Relaxed surfaces of AlCu2Se3 (Imm2)

Miller indices refer to the conventional cell with roughly a = 11.7 Å, b = 3.9 Å, c = 5.5 Å. A slab's termination, or an adsorbate's site, needn't be the most stable one. Unless it was free, the lattice is the bulk crystal's, which may come from another functional.

A (100) slab (3 Al, 6 Cu and 9 Se atoms), relaxed in r2SCAN+rVV10:
18
Lattice="3.8346 0 0 0 5.5923 0 0 0 29.8175" pbc="T T F"
Se 1.917 4.147 6.923
Cu 0 5.265 7.621
Al 1.917 2.977 8.966
Se 0 1.5 9.094
Cu 0 0.015 11.016
Se 1.917 4.224 11.016
Se 0 1.408 12.941
Cu 1.917 2.792 12.906
Al 0 0.068 14.909
Se 1.917 4.18 14.909
Se 0 1.408 16.876
Cu 1.917 2.792 16.912
Cu 0 0.015 18.802
Se 1.917 4.224 18.801
Se 0 1.5 20.723
Al 1.917 2.977 20.851
Cu 0 5.265 22.196
Se 1.917 4.147 22.894

A (101) slab (6 Al, 12 Cu and 18 Se atoms), relaxed in r2SCAN+rVV10 with the first 16 atoms held:
36
Lattice="6.7706 0 0 -2.1718 7.3553 0 0 0 29.2818" pbc="T T F"
Cu 1.2 2.354 12.117
Cu 0.114 6.031 12.117
Se 3.494 3.031 12.536
Se 2.408 6.708 12.536
Al 4.646 1.372 13.868
Al 3.56 5.05 13.868
Se 0.136 2.039 14.215
Se -0.95 5.717 14.215
Cu 1.249 0.369 15.461
Cu 0.163 4.046 15.461
Se 3.482 1.028 15.919
Se 2.396 4.706 15.919
Cu 3.51 3.036 17.165
Cu 2.424 6.713 17.165
Se 0.119 0.035 17.584
Se -0.967 3.713 17.584
Se 0.34 6.12 7.309
Se 1.182 2.314 7.42
Cu 5.112 5.557 8.171
Al 2.401 0.765 8.719
Al 1.157 4.293 8.66
Se 4.686 1.386 9.09
Se 3.356 4.979 9.41
Cu 4.672 3.291 10.417
Cu 3.568 7.125 10.403
Se 1.234 0.361 10.837
Se 0.105 4.033 10.848
Al 0.051 1.999 18.979
Al -0.973 5.725 18.969
Se 2.335 2.697 19.246
Se 1.312 6.384 19.276
Cu 2.836 4.811 20.047
Cu 3.886 1.18 20.056
Cu 4.663 3.377 20.777
Se 5.922 1.513 21.12
Se 4.737 5.628 21.098

A (011) slab (5 Al, 10 Cu and 15 Se atoms), relaxed in r2SCAN+rVV10 with the first 6 atoms held:
30
Lattice="6.7706 0 0 -3.3751 5.8693 0 0 0 27.5906" pbc="T T F"
Cu 5.542 1.826 13.395
Al 2.145 3.707 13.445
Cu -1.18 5.714 13.395
Se 3.309 1.769 14.196
Se -0.116 3.75 14.196
Se 3.297 5.699 14.191
Se 4.342 3.671 7.523
Se 1.017 5.594 7.523
Se 0.99 1.711 7.974
Cu 3.352 1.684 8.229
Cu -0.211 3.745 8.229
Al 3.197 5.526 8.399
Cu 4.471 3.773 9.975
Cu 1.042 5.757 9.975
Al 1.033 1.785 10.398
Se 5.502 1.802 11.012
Se 2.195 3.795 11.028
Se -1.18 5.668 11.012
Cu 3.319 1.767 16.547
Cu -0.123 3.758 16.547
Al 3.252 5.621 16.618
Se 1.014 1.753 17.271
Se 4.427 3.675 17.381
Se 0.979 5.67 17.381
Al 1.007 1.74 19.71
Cu 4.407 3.714 19.78
Cu 1.023 5.672 19.78
Se 5.523 1.75 20.511
Se 2.14 3.699 20.485
Se -1.236 5.66 20.511

A (010) slab (6 Al, 12 Cu and 18 Se atoms), relaxed in r2SCAN+rVV10:
36
Lattice="5.5923 0 0 0 11.7211 0 0 0 23.7266" pbc="T T F"
Se 1.395 1.943 6.765
Se 1.395 9.778 6.765
Se 1.302 5.861 7.002
Al 0.483 0 7.614
Cu 0.364 3.837 7.654
Cu 0.364 7.884 7.654
Cu 2.595 1.953 8.82
Cu 2.595 9.768 8.82
Al 2.725 5.861 8.875
Se 4.153 0 9.026
Se 4.061 3.852 9.001
Se 4.061 7.869 9.001
Se 1.363 1.966 10.892
Cu 5.499 3.849 10.877
Se 1.3 5.861 10.868
Cu 5.499 7.872 10.877
Se 1.363 9.755 10.892
Al 5.587 0 10.986
Al 2.791 5.861 12.74
Cu 2.703 2.011 12.85
Se 4.16 3.894 12.834
Se 4.16 7.827 12.834
Cu 2.703 9.71 12.85
Se 4.096 0 12.858
Se 1.265 2.008 14.726
Se 1.356 5.861 14.7
Se 1.265 9.713 14.726
Al 5.521 0 14.851
Cu 5.391 3.907 14.907
Cu 5.391 7.814 14.907
Cu 3.16 2.023 16.072
Al 3.279 5.861 16.112
Cu 3.16 9.698 16.072
Se 4.098 0 16.725
Se 4.191 3.918 16.961
Se 4.191 7.803 16.961

A (211) slab (5 Al, 10 Cu and 15 Se atoms), relaxed in r2SCAN+rVV10 with the first 10 atoms held:
30
Lattice="6.7706 0 0 1.2236 6.6694 0 0 0 27.3517" pbc="T T F"
Se 6.822 1.027 11.732
Cu 2.284 1.804 11.932
Se 2.311 4.059 12.636
Al 4.572 4.758 12.915
Se 3.415 0.416 13.572
Cu 5.708 1.176 13.811
Se 5.736 3.431 14.515
Cu 1.198 4.208 14.715
Se 1.225 6.463 15.42
Al 2.262 0.492 15.698
Se 5.814 5.7 6.86
Se 6.692 2.238 7.934
Al 7.607 6.54 7.961
Cu 1.961 2.945 8.831
Se 2.545 5.21 8.884
Cu 4.887 6.022 8.955
Se 3.468 1.547 9.908
Al 5.697 2.386 10.104
Se 5.77 4.699 10.812
Cu 1.34 5.443 10.922
Se 2.312 2.812 16.396
Cu 4.62 3.499 16.589
Se 4.668 5.794 17.286
Cu 7.012 6.548 17.563
Se 5.799 2.206 18.151
Al 1.304 2.95 18.635
Cu 4.029 0.968 18.971
Cu 3.152 6.327 19.035
Se 1.141 5.202 19.335
Se 2.278 1.583 20.324

A (112) slab (5 Al, 10 Cu and 15 Se atoms), relaxed in r2SCAN+rVV10 with the first 10 atoms held:
30
Lattice="6.7706 0 0 -2.2892 8.3671 0 0 0 24.5034" pbc="T T F"
Cu 4.505 4.743 10.764
Se -1.152 6.827 10.778
Se 2.211 5.03 11.507
Al 1.059 2.904 11.569
Cu 4.456 1.143 12.234
Se 5.569 3.227 12.248
Se 2.223 1.393 12.996
Cu -1.18 7.676 12.983
Se 3.297 7.964 13.725
Al 2.145 5.837 13.787
Se 4.427 7.533 7.082
Se 0.89 5.885 7.508
Al 3.172 5.736 7.816
Se 4.381 3.824 8.477
Cu -0.07 4.086 8.548
Cu 3.332 1.904 9.206
Se 1.006 2.124 9.29
Al 4.433 8.29 9.29
Cu 1.035 6.41 9.822
Se 4.472 0.142 10.114
Cu 5.502 4.034 14.456
Se -0.118 6.173 14.476
Se 3.204 4.248 15.197
Cu 2.09 2.081 15.289
Al 5.567 0.485 16.012
Se -0.11 2.59 15.968
Cu 4.713 5.713 16.118
Cu -0.405 7.472 16.42
Se 3.352 0.821 16.824
Se 4.371 7.408 17.607

A (312) slab (6 Al, 12 Cu and 18 Se atoms), relaxed in r2SCAN+rVV10 with the first 12 atoms held:
36
Lattice="6.7706 0 0 0.1377 9.4906 0 0 0 23.9926" pbc="T T F"
Se 0.051 2.277 11.018
Cu 2.284 3.079 10.982
Se 2.311 5.441 10.994
Se 4.638 8.609 11.001
Cu 0.161 9.405 11.006
Al 4.572 6.191 11.055
Cu 1.198 6.193 12.937
Se 1.225 8.556 12.949
Se 3.415 2.233 12.956
Cu 5.708 3.029 12.962
Se 5.736 5.391 12.974
Al 3.486 9.305 13.011
Se 4.616 8.642 6.77
Se 6.611 2.286 7.039
Se 2.468 5.277 7.013
Cu 4.256 6.518 7.611
Cu 1.907 3.184 7.661
Al 6.337 0.048 7.787
Cu 1.451 6.158 8.878
Cu 3.686 9.342 8.855
Se 3.423 2.234 9.116
Al 5.656 3.098 9.086
Se 5.803 5.514 9.075
Se 1.364 8.561 9.096
Se 6.781 2.122 14.875
Se 2.425 5.322 14.866
Se 4.725 8.493 14.879
Al 2.275 2.888 15.022
Cu 0.259 9.225 15.042
Cu 4.79 6.107 15.067
Cu 5.287 3.164 16.319
Al 0.817 6.354 16.264
Cu 3.106 9.369 16.273
Se 3.348 2.095 16.955
Se 5.708 5.301 17.102
Se 1.149 8.465 17.138

A (413) slab (8 Al, 16 Cu and 24 Se atoms), relaxed in r2SCAN+rVV10 with the first 18 atoms held:
48
Lattice="6.7706 0 0 -0.9482 12.7559 0 0 0 25.6644" pbc="T T F"
Cu 3.37 0.26 10.809
Se 0.189 12.23 10.969
Cu 0.161 9.893 11.319
Se 4.638 9.105 11.436
Se 2.311 5.974 11.914
Al 4.572 6.724 11.86
Cu 2.284 3.638 12.265
Se 0.051 2.851 12.424
Cu 0.023 0.515 12.774
Se 3.552 12.483 12.891
Al 3.486 10.102 13.315
Se 1.225 9.352 13.369
Cu 1.198 7.015 13.72
Se 5.736 6.229 13.879
Cu 5.708 3.892 14.229
Se 3.415 3.104 14.346
Al 3.348 0.723 14.77
Se 0.139 12.729 14.824
Se 0.2 11.732 7.145
Se 4.627 8.571 7.371
Se 2.495 5.269 8.028
Al -0.239 9.679 8.087
Se -0.142 2.351 8.377
Cu 4.311 6.54 8.417
Cu 1.941 3.242 8.9
Al 5.777 12.742 8.909
Se 3.512 12 9.001
Cu 3.622 9.671 9.234
Se 1.366 8.795 9.567
Cu 1.438 6.402 9.722
Se 5.827 5.745 10.022
Al 5.729 3.326 10.345
Se 3.446 2.596 10.52
Se 4.766 9.627 15.256
Cu 0.33 10.381 15.343
Se 2.414 6.513 15.768
Cu 4.8 7.305 15.823
Cu 6.386 1.149 16.175
Se 0.067 3.417 16.29
Al 2.359 4.149 16.293
Cu 3.014 10.406 16.499
Se 4.436 0.044 16.806
Al 0.763 7.715 16.987
Cu 4.592 2.255 17.41
Cu 5.293 4.584 17.588
Se 1.064 9.922 17.595
Se 5.654 6.829 17.992
Se 3.269 3.791 18.446

A (301) slab (5 Al, 10 Cu and 15 Se atoms), relaxed in r2SCAN+rVV10 with the first 6 atoms held:
30
Lattice="3.8346 0 0 1.9173 10.2329 0 0 0 27.8124" pbc="T T F"
Se 3.835 2.364 13.492
Se 1.917 5.795 13.476
Se 3.835 9.178 13.516
Cu 3.835 0.077 14.306
Al 1.917 3.574 14.337
Cu 3.835 6.927 14.267
Se 1.917 3.415 7.008
Se 3.835 6.828 7.037
Se 1.917 10.219 7.338
Cu 1.917 1.151 7.918
Al 3.835 4.586 7.872
Cu 1.917 7.947 7.856
Se 1.917 1.217 10.297
Se 3.835 4.582 10.289
Se 1.917 7.972 10.308
Cu 3.835 2.356 11.082
Cu 1.917 5.68 11.108
Al 3.835 9.205 11.132
Se 3.835 0.173 16.687
Se 3.835 6.968 16.679
Se 1.917 3.573 16.759
Al 1.917 8.176 17.535
Cu 1.917 1.281 17.617
Cu 3.835 4.747 17.701
Al 3.835 2.508 18.988
Cu 1.917 5.817 19.662
Cu 3.835 9.438 19.706
Se 1.917 8.124 19.917
Se 1.917 1.485 20.105
Se 3.835 4.625 20.132

A (310) slab (10 Al, 20 Cu and 30 Se atoms), relaxed in r2SCAN+rVV10:
60
Lattice="5.5923 0 0 0 16.4232 0 0 0 27.8236" pbc="T T F"
Se 1.327 1.442 8.059
Se 4.321 4.48 8.228
Se 1.236 11.987 8.307
Se 4.32 15.008 8.348
Se 1.799 7.408 8.437
Se 3.761 9.024 8.392
Cu 3.16 2.586 8.884
Cu 2.753 0.048 9.549
Al 0.084 0.094 9.535
Cu 0.025 2.927 9.538
Cu 5.311 10.637 9.45
Al 2.975 5.714 9.72
Cu 2.805 10.782 9.726
Al 0.005 13.464 9.668
Cu 5.553 8.174 9.807
Se 4.132 1.512 11.035
Se 1.42 4.291 11.022
Se 1.392 14.998 11.025
Se 4.106 12.278 11.223
Se 4.226 6.96 11.328
Se 1.291 9.592 11.291
Cu 5.551 0.016 12.288
Al 2.78 2.968 12.494
Cu 0.071 5.582 12.56
Cu 2.792 8.306 12.621
Cu 2.751 13.726 12.649
Al 5.589 11.013 12.7
Se 1.323 1.491 13.707
Se 4.158 15.208 13.801
Se 4.205 4.261 13.86
Se 1.409 6.943 13.964
Se 1.362 12.42 14.023
Se 4.119 9.714 14.116
Al 2.793 0.191 15.123
Cu 5.588 2.899 15.202
Cu 5.547 13.902 15.175
Cu 2.867 5.623 15.264
Al 5.576 8.237 15.33
Cu 2.755 11.189 15.536
Se 4.087 1.613 16.533
Se 1.429 4.245 16.496
Se 1.31 15.35 16.601
Se 4.217 6.914 16.802
Se 1.336 9.693 16.789
Se 4.189 12.63 16.798
Cu 2.757 3.03 18.017
Cu 0.009 0.423 18.098
Al 0.179 5.49 18.103
Al 2.802 14.164 18.156
Cu 2.821 8.277 18.286
Al 2.881 11.111 18.289
Cu 5.55 11.157 18.274
Cu 2.515 0.567 18.374
Cu 0.363 8.619 18.939
Se 0.965 2.181 19.432
Se 4.595 3.797 19.386
Se 1.524 12.62 19.476
Se 4.032 15.641 19.517
Se 1.525 6.725 19.595
Se 4.123 9.763 19.764

A (501) slab (5 Al, 10 Cu and 15 Se atoms), relaxed in r2SCAN+rVV10 with the first 12 atoms held:
30
Lattice="3.8346 0 0 1.9173 15.1594 0 0 0 24.808" pbc="T T F"
Al 1.917 0.374 10.543
Se 3.835 10.835 10.719
Cu 1.917 12.109 11.252
Se 1.917 7.52 11.394
Cu 3.835 8.794 11.928
Se 3.835 4.17 12.134
Al 1.917 5.531 12.705
Se 1.917 0.833 12.881
Cu 3.835 2.107 13.414
Se 1.917 12.678 13.556
Cu 3.835 13.951 14.09
Se 3.835 9.327 14.296
Se 3.835 12.111 6.962
Se 1.917 8.859 7.782
Cu 1.917 12.926 7.999
Al 3.835 10.188 8.378
Se 3.835 5.609 8.736
Cu 1.917 6.84 9.118
Se 1.917 2.276 9.152
Cu 3.835 3.521 9.766
Se 1.917 14.178 10.008
Cu 3.835 7.103 14.904
Al 1.917 10.684 14.945
Se 1.917 5.82 15.084
Cu 1.917 3.494 15.211
Al 3.835 0.095 15.307
Se 3.835 2.417 15.895
Se 3.835 14.503 16.603
Cu 3.835 12.187 16.928
Se 1.917 10.912 17.275

A (411) slab (5 Al, 10 Cu and 15 Se atoms), relaxed in r2SCAN+rVV10 with the first 12 atoms held:
30
Lattice="6.7807 0 0 0.9467 8.6228 0 0 0 24.6992" pbc="T T F"
Se 4.54 2.061 10.428
Cu 2.15 7.656 10.636
Se 6.708 7.069 11.181
Al 3.444 3.956 11.369
Se 1.143 3.408 11.876
Cu 4.594 0.328 12.034
Se 3.318 8.364 12.578
Cu 6.763 5.336 12.786
Se 4.54 4.75 13.33
Al 1.276 1.636 13.518
Se 5.755 1.088 14.026
Cu 3.372 6.631 14.183
Se 5.41 8.003 7.749
Se 6.416 4.195 7.882
Se 1.174 0.846 8.686
Cu 1.637 4.783 8.662
Al 5.677 6.063 9.071
Al 5.866 0.221 9.414
Cu 3.18 0.267 9.684
Cu 6.924 2.773 9.758
Se 3.363 5.707 9.788
Se 1.072 6.143 14.815
Cu 4.779 3.077 15.03
Se 2.448 2.499 15.425
Al 6.642 8.029 15.75
Cu 0.692 4.061 15.786
Se 4.455 7.283 16.255
Cu 2.051 0.425 16.499
Se 5.92 3.019 17.108
Se 6.764 0.698 17.527
